Relaxed crystal structures

Sc3Te3Se (I4132), relaxed in r2SCAN+rVV10:
{"group": "I4_132", "cell": {"a": 11.378}, "sites": [["Sc", "24g", 0.125, 0.1214, 0.3714], ["Te", "24h", 0.125, 0.3781, 0.8719], ["Se", "8a", 0.125, 0.125, 0.125]]}

Y2TeSe (R-3m), relaxed in r2SCAN+rVV10:
{"group": "R-3m", "cell": {"a": 4.185, "c": 20.799}, "sites": [["Y", "6c", 0, 0, 0.2621], ["Se", "3a", 0, 0, 0], ["Te", "3b", 0, 0, 0.5]]}

Ac2TeSe (R-3m), relaxed in r2SCAN+rVV10:
{"group": "R-3m", "cell": {"a": 4.562, "c": 22.706}, "sites": [["Ac", "6c", 0, 0, 0.259], ["Se", "3a", 0, 0, 0], ["Te", "3b", 0, 0, 0.5]]}

AcTe (Fm-3m), relaxed in r2SCAN+rVV10:
{"group": "Fm-3m", "cell": {"a": 6.67}, "sites": [["Ac", "4a", 0, 0, 0], ["Te", "4b", 0.5, 0.5, 0.5]]}

AcSe (Fm-3m), relaxed in r2SCAN+rVV10:
{"group": "Fm-3m", "cell": {"a": 6.289}, "sites": [["Ac", "4a", 0, 0, 0], ["Se", "4b", 0.5, 0.5, 0.5]]}

Th2TeSe (R-3m), relaxed in r2SCAN+rVV10:
{"group": "R-3m", "cell": {"a": 4.291, "c": 21.537}, "sites": [["Th", "6c", 0, 0, 0.2601], ["Se", "3a", 0, 0, 0], ["Te", "3b", 0, 0, 0.5]]}

Ac2TeSe (I41/amd), relaxed in r2SCAN+rVV10:
{"group": "I4_1/amd", "origin": 1, "cell": {"a": 6.502, "c": 12.934}, "sites": [["Ac", "8e", 0, 0, 0.2575], ["Te", "4a", 0, 0, 0], ["Se", "4b", 0, 0, 0.5]]}

Ac2TeSe (Fd-3m), relaxed in r2SCAN+rVV10:
{"group": "Fd-3m", "origin": 2, "cell": {"a": 12.97}, "sites": [["Ac", "32e", 0.2584, 0.2584, 0.2584], ["Te", "16c", 0, 0, 0], ["Se", "16d", 0.5, 0.5, 0.5]]}

Ac3Te2Se2 (I213), relaxed in r2SCAN+rVV10:
{"group": "I2_13", "cell": {"a": 9.658}, "sites": [["Ac", "12b", 0.3862, 0, 0.25], ["Te", "8a", 0.0799, 0.0799, 0.0799], ["Se", "8a", 0.3238, 0.3238, 0.3238]]}

Y2TeSe (P63/mmc), relaxed in r2SCAN+rVV10:
{"group": "P6_3/mmc", "cell": {"a": 4.126, "c": 14.186}, "sites": [["Y", "4f", "1/3", "2/3", 0.6082], ["Te", "2c", "1/3", "2/3", 0.25], ["Se", "2a", 0, 0, 0]]}

Ac2TeSe (P63/mmc), relaxed in r2SCAN+rVV10:
{"group": "P6_3/mmc", "cell": {"a": 4.502, "c": 15.658}, "sites": [["Ac", "4f", "1/3", "2/3", 0.61], ["Te", "2c", "1/3", "2/3", 0.25], ["Se", "2a", 0, 0, 0]]}

Ac2TeSe (P4/mmm), relaxed in r2SCAN+rVV10:
{"group": "P4/mmm", "cell": {"a": 3.952, "c": 7.92}, "sites": [["Ac", "2h", 0.5, 0.5, 0.2421], ["Se", "1a", 0, 0, 0], ["Te", "1b", 0, 0, 0.5]]}
